Relaxed structures from a DFT study of interstitial C at the coincidence interface of IrAl(110) with Ta-terminated WC-type TaN(0001)

They can include metastable forms and reference structures, such as a clean host or a free molecule. Learned potentials proposed many of the starting structures, and made any amorphous part.

A slab (Al54Ir54N48Ta64), relaxed in r2SCAN with the first 50 atoms held:
220
Lattice="8.9807 4.2335 0 -8.9807 8.4671 0 0 0 34.85" pbc="T T F"
N -1.95 5.707 13.745
N 2.542 7.819 13.743
N -0.244 8.087 13.735
N -3.048 8.346 13.741
N 0.279 0.396 13.771
N 4.77 2.49 13.796
N 1.943 2.751 13.801
N -0.867 3.027 13.798
N 6.431 4.882 13.774
N 3.621 5.139 13.768
N 0.834 5.423 13.755
N -4.744 5.977 13.754
N 5.324 7.54 13.77
N -5.87 8.606 13.757
N 1.433 10.465 13.773
N -1.383 10.711 13.787
Ta 7.754 3.913 15.245
Ta 4.907 4.146 15.25
Ta 2.093 4.402 15.232
Ta -0.686 4.708 15.226
Ta -3.432 4.993 15.222
Ta 3.816 6.78 15.239
Ta 1.089 7.094 15.209
Ta -1.684 7.385 15.189
Ta -4.498 7.653 15.209
Ta -7.346 7.911 15.234
Ta 2.78 9.493 15.228
Ta -0.026 9.739 15.248
Ta 3.264 1.744 15.273
Ta 0.398 1.987 15.285
Ta 6.559 6.486 15.271
Ta -2.857 9.975 15.262
Ir -1.328 6.019 17.545
Ir 1.797 1.844 17.639
Al -2.725 3.888 17.629
Al 6.279 3.965 17.634
Ir 1.757 6.003 17.62
Ir -4.348 6.069 17.555
Al 3.213 8.14 17.605
Al -5.789 8.193 17.612
Al -2.82 8.19 17.594
Al 0.174 8.168 17.595
Ir -4.238 10.334 17.624
Ir -1.291 10.347 17.609
Ir 1.663 10.329 17.58
Al 0.239 12.428 17.623
Ir -1.173 1.817 17.67
Al 0.322 3.906 17.663
Al 3.326 3.947 17.651
Ir 4.801 6.023 17.682
N 4.518 2.7 5.146
Ta -2.926 10.025 5.242
Ta 3.275 1.819 6.474
Ta 0.455 2.039 6.515
Ta -2.348 2.307 6.505
Ta 7.695 3.791 6.549
Ta 4.944 4.174 6.464
Ta 2.119 4.478 6.502
Ta -0.662 4.709 6.507
Ta -3.45 5.022 6.502
Ta 3.83 6.853 6.51
Ta 1.018 7.123 6.502
Ta -1.803 7.418 6.511
Ta -4.481 7.755 6.541
Ta -7.395 7.894 6.512
Ta 2.735 9.521 6.501
Ta -0.147 9.777 6.524
N 0.287 0.395 7.985
N 1.97 2.769 7.987
N -0.851 3.03 7.98
N 6.433 4.864 7.99
N 3.655 5.159 7.983
N 0.845 5.422 7.965
N -1.96 5.681 7.98
N -4.763 5.956 7.98
N 5.333 7.537 7.971
N 2.528 7.82 7.971
N -0.275 8.079 7.996
N -5.869 8.633 7.986
N 1.416 10.467 7.982
N -3.079 8.275 8.078
N -1.353 10.741 8.08
Ta -2.888 10 9.347
Ta 3.283 1.814 9.425
Ta 0.47 2.061 9.414
Ta -2.339 2.322 9.41
Ta 7.767 3.914 9.424
Ta 4.951 4.183 9.428
Ta 2.16 4.439 9.405
Ta -0.649 4.704 9.408
Ta -3.454 4.972 9.405
Ta 3.839 6.83 9.405
Ta 1.04 7.092 9.405
Ta -1.765 7.349 9.414
Ta -4.572 7.625 9.415
Ta -7.377 7.896 9.412
Ta 2.726 9.482 9.406
Ta -0.078 9.748 9.421
N 0.283 0.395 10.881
N 4.777 2.509 10.883
N 1.959 2.774 10.878
N -0.846 3.035 10.874
N 6.45 4.891 10.885
N 3.644 5.157 10.875
N 0.845 5.417 10.867
N -1.957 5.683 10.865
N -4.762 5.955 10.866
N 5.334 7.535 10.868
N 2.534 7.807 10.862
N -0.265 8.072 10.869
N -3.073 8.343 10.859
N -5.888 8.605 10.874
N 1.415 10.458 10.87
N -1.402 10.712 10.87
Ta 3.281 1.801 12.333
Ta 0.463 2.061 12.339
Ta -2.343 2.325 12.333
Ta 7.766 3.916 12.339
Ta 4.954 4.172 12.335
Ta 2.147 4.439 12.33
Ta -0.653 4.706 12.321
Ta -3.453 4.977 12.316
Ta 3.838 6.826 12.321
Ta 1.041 7.096 12.309
Ta -1.759 7.364 12.304
Ta -4.566 7.631 12.316
Ta -7.379 7.893 12.329
Ta 2.729 9.483 12.317
Ta -0.076 9.747 12.322
Ta -2.889 10.008 12.316
Al -5.768 6.038 19.7
Al -2.776 6.035 19.68
Al 0.229 6.04 19.685
Al 3.242 6.046 19.731
Ir -1.275 8.158 19.735
Ir 1.72 8.159 19.737
Al -2.746 10.283 19.748
Al 0.231 10.278 19.723
Al 0.267 1.815 19.779
Al 3.255 1.817 19.769
Ir -1.245 3.923 19.772
Ir 1.762 3.918 19.798
Ir 4.756 3.924 19.818
Ir 7.74 3.936 19.812
Al 6.251 6.048 19.768
Ir -7.241 8.174 19.785
Ir -4.259 8.169 19.756
Ir 4.725 8.161 19.754
Ir -4.253 6.044 21.843
Ir -1.259 6.045 21.839
Ir -1.248 1.817 21.889
Ir 1.748 1.809 21.891
Al -2.753 3.933 21.869
Al 0.247 3.933 21.881
Al 3.246 3.929 21.896
Al 6.239 3.926 21.9
Ir 1.737 6.047 21.852
Ir 4.735 6.05 21.875
Al -5.743 8.156 21.88
Al -2.754 8.153 21.865
Al 0.237 8.155 21.856
Al 3.23 8.161 21.859
Ir -4.24 10.269 21.883
Ir -1.251 10.268 21.867
Ir 1.737 10.273 21.852
Al 0.248 12.392 21.893
Al 0.247 1.81 24.011
Al 3.241 1.807 24.011
Ir -1.253 3.931 23.967
Ir 1.742 3.929 23.974
Ir 4.737 3.926 23.98
Ir 7.731 3.923 23.98
Al -5.744 6.04 23.989
Al -2.751 6.043 23.984
Al 0.241 6.045 23.986
Al 3.235 6.046 23.995
Al 6.231 6.046 24.006
Ir -7.238 8.154 23.975
Ir -4.246 8.154 23.968
Ir -1.254 8.156 23.96
Ir 1.738 8.16 23.957
Ir 4.732 8.163 23.961
Al -2.747 10.271 24.006
Al 0.245 10.272 23.997
Ir -4.246 6.041 26.04
Ir -1.253 6.043 26.039
Ir 1.739 6.044 26.041
Ir 4.733 6.044 26.047
Ir -1.251 10.272 26.048
Ir 1.741 10.273 26.043
Ir -1.253 1.81 26.051
Ir 1.742 1.808 26.053
Al -2.751 3.927 26.14
Al 0.243 3.928 26.143
Al 3.238 3.927 26.148
Al -5.742 8.156 26.145
Al -2.749 8.156 26.141
Al 0.244 8.157 26.137
Al 3.237 8.159 26.137
Ir -4.244 10.273 26.053
Al 0.246 12.39 26.149
Al 6.232 3.925 26.151
Ir -1.254 3.926 28.124
Ir 1.739 3.926 28.127
Ir 4.734 3.925 28.13
Ir 7.729 3.924 28.13
Ir -7.238 8.156 28.129
Ir -4.245 8.155 28.127
Ir -1.251 8.156 28.123
Ir 1.741 8.158 28.122
Ir 4.734 8.159 28.123
Al -5.742 6.04 28.344
Al -2.749 6.041 28.341
Al 0.243 6.042 28.342
Al 3.236 6.042 28.345
Al 6.23 6.042 28.348
Al 0.246 10.273 28.348
Al 0.244 1.808 28.35
Al 3.239 1.807 28.351
Al -2.748 10.274 28.35

A slab (Al54CIr54N48Ta64), relaxed in r2SCAN with the first 50 atoms held:
221
Lattice="8.9807 4.2335 0 -8.9807 8.4671 0 0 0 34.85" pbc="T T F"
N -1.95 5.707 13.745
N 2.542 7.819 13.743
N -0.244 8.087 13.735
N -3.048 8.346 13.741
N 0.279 0.396 13.771
N 4.77 2.49 13.796
N 1.943 2.751 13.801
N -0.867 3.027 13.798
N 6.431 4.882 13.774
N 3.621 5.139 13.768
N 0.834 5.423 13.755
N -4.744 5.977 13.754
N 5.324 7.54 13.77
N -5.87 8.606 13.757
N 1.433 10.465 13.773
N -1.383 10.711 13.787
Ta 7.754 3.913 15.245
Ta 4.907 4.146 15.25
Ta 2.093 4.402 15.232
Ta -0.686 4.708 15.226
Ta -3.432 4.993 15.222
Ta 3.816 6.78 15.239
Ta 1.089 7.094 15.209
Ta -1.684 7.385 15.189
Ta -4.498 7.653 15.209
Ta -7.346 7.911 15.234
Ta 2.78 9.493 15.228
Ta -0.026 9.739 15.248
Ta 3.264 1.744 15.273
Ta 0.398 1.987 15.285
Ta 6.559 6.486 15.271
Ta -2.857 9.975 15.262
Ir -1.328 6.019 17.545
Ir 1.797 1.844 17.639
Al -2.725 3.888 17.629
Al 6.279 3.965 17.634
Ir 1.757 6.003 17.62
Ir -4.348 6.069 17.555
Al 3.213 8.14 17.605
Al -5.789 8.193 17.612
Al -2.82 8.19 17.594
Al 0.174 8.168 17.595
Ir -4.238 10.334 17.624
Ir -1.291 10.347 17.609
Ir 1.663 10.329 17.58
Al 0.239 12.428 17.623
Ir -1.173 1.817 17.67
Al 0.322 3.906 17.663
Al 3.326 3.947 17.651
Ir 4.801 6.023 17.682
Ta 3.279 1.808 6.509
Ta 0.472 2.071 6.51
Ta -2.334 2.334 6.508
Ta 7.769 3.925 6.51
Ta 4.963 4.188 6.51
Ta 2.157 4.451 6.507
Ta -0.649 4.716 6.504
Ta -3.456 4.981 6.502
Ta 3.841 6.833 6.505
Ta 1.035 7.098 6.501
Ta -1.772 7.364 6.5
Ta -4.579 7.629 6.503
Ta -7.386 7.894 6.507
Ta 2.719 9.481 6.502
Ta -0.088 9.746 6.503
Ta -2.895 10.011 6.506
N 0.283 0.398 7.984
N 4.774 2.515 7.984
N 1.967 2.778 7.985
N -0.839 3.042 7.984
N 6.457 4.895 7.986
N 3.651 5.159 7.983
N 0.846 5.423 7.979
N -1.96 5.689 7.976
N -4.766 5.955 7.976
N 5.336 7.54 7.98
N 2.531 7.806 7.977
N -0.275 8.072 7.975
N -3.082 8.338 7.976
N -5.89 8.602 7.981
N 1.408 10.454 7.978
N -1.399 10.719 7.981
Ta 3.28 1.801 9.416
Ta 0.472 2.064 9.418
Ta -2.334 2.328 9.415
Ta 7.771 3.918 9.416
Ta 4.963 4.18 9.416
Ta 2.157 4.444 9.413
Ta -0.648 4.709 9.409
Ta -3.453 4.975 9.406
Ta 3.842 6.826 9.409
Ta 1.038 7.092 9.403
Ta -1.768 7.358 9.401
Ta -4.575 7.624 9.405
Ta -7.383 7.888 9.412
Ta 2.722 9.475 9.405
Ta -0.084 9.741 9.408
Ta -2.892 10.005 9.412
N 0.283 0.394 10.876
N 4.774 2.51 10.876
N 1.964 2.772 10.877
N -0.843 3.036 10.876
N 6.455 4.889 10.878
N 3.649 5.152 10.874
N 0.844 5.419 10.866
N -1.959 5.687 10.861
N -4.762 5.955 10.861
N 5.335 7.536 10.869
N 2.534 7.805 10.861
N -0.269 8.073 10.857
N -3.077 8.337 10.859
N -5.888 8.599 10.868
N 1.413 10.454 10.865
N -1.396 10.717 10.871
Ta 3.279 1.799 12.335
Ta 0.464 2.061 12.34
Ta -2.342 2.325 12.334
Ta 7.767 3.916 12.336
Ta 4.955 4.175 12.337
Ta 2.148 4.439 12.328
Ta -0.653 4.707 12.321
Ta -3.453 4.978 12.316
Ta 3.838 6.826 12.322
Ta 1.041 7.096 12.309
Ta -1.759 7.364 12.303
Ta -4.567 7.629 12.314
Ta -7.38 7.892 12.328
Ta 2.728 9.482 12.316
Ta -0.077 9.747 12.321
Ta -2.888 10.007 12.328
Al -5.768 6.037 19.701
Al -2.776 6.035 19.681
Al 0.23 6.04 19.686
Al 3.242 6.046 19.731
Ir -1.275 8.159 19.735
Ir 1.72 8.159 19.736
Al -2.746 10.282 19.75
Al 0.231 10.277 19.724
Al 0.267 1.816 19.781
Al 3.256 1.817 19.771
Ir -1.244 3.922 19.771
Ir 1.763 3.918 19.797
Ir 4.757 3.924 19.818
Ir 7.74 3.936 19.814
Al 6.252 6.048 19.768
Ir -7.241 8.174 19.785
Ir -4.259 8.168 19.755
Ir 4.726 8.161 19.752
Ir -4.253 6.044 21.843
Ir -1.258 6.045 21.839
Ir -1.247 1.815 21.896
Ir 1.748 1.81 21.892
Al -2.75 3.934 21.866
Al 0.249 3.934 21.882
Al 3.248 3.93 21.894
Al 6.241 3.926 21.901
Ir 1.738 6.047 21.852
Ir 4.739 6.052 21.875
Al -5.745 8.156 21.878
Al -2.756 8.152 21.866
Al 0.235 8.154 21.853
Al 3.23 8.161 21.854
Ir -4.239 10.268 21.885
Ir -1.252 10.27 21.875
Ir 1.734 10.272 21.852
Al 0.246 12.392 21.894
Al 0.245 1.816 24.019
Al 3.242 1.807 24.013
Ir -1.252 3.932 23.965
Ir 1.749 3.932 23.972
Ir 4.746 3.926 23.977
Ir 7.731 3.923 24.005
Al -5.752 6.043 23.988
Al -2.754 6.044 23.991
Al 0.245 6.043 23.993
Al 3.243 6.044 23.994
Al 6.238 6.051 24.011
Ir -7.247 8.155 23.971
Ir -4.253 8.152 23.966
Ir -1.255 8.155 23.959
Ir 1.737 8.157 23.951
Ir 4.733 8.166 23.955
Al -2.745 10.265 24.013
Al 0.238 10.268 24.002
Ir -4.265 6.046 26.047
Ir -1.253 6.043 26.007
Ir 1.758 6.039 26.048
Ir 1.726 10.274 26.049
Ir 1.738 1.814 26.054
Ir -1.251 1.857 26.093
Al -2.765 3.945 26.143
Al 0.263 3.941 26.145
Al 3.265 3.922 26.133
Al 6.246 3.922 26.15
Ir 4.749 6.043 26.052
Al -2.768 8.143 26.142
Al 0.259 8.141 26.141
Al -5.769 8.161 26.131
Al 3.237 8.16 26.091
Ir -1.252 10.226 26.09
Ir -4.24 10.268 26.053
Al 0.232 12.394 26.148
Ir 1.801 3.893 28.121
Ir 4.768 3.903 28.131
Ir 7.73 3.924 28.135
Ir -1.249 4.1 28.137
Ir -1.256 7.984 28.135
Ir 4.676 8.141 28.108
Ir -7.272 8.179 28.13
Ir -4.305 8.19 28.119
Ir 1.799 8.177 28.108
Al 0.22 1.837 28.34
Al 6.25 6.065 28.332
Al -2.723 10.246 28.339
Al 0.226 10.251 28.332
Al 3.239 1.808 28.382
Al 3.337 5.999 28.381
Al -5.842 6.084 28.381
Al -3.193 6.047 28.529
Al 0.688 6.036 28.53
C -1.252 6.043 28.726
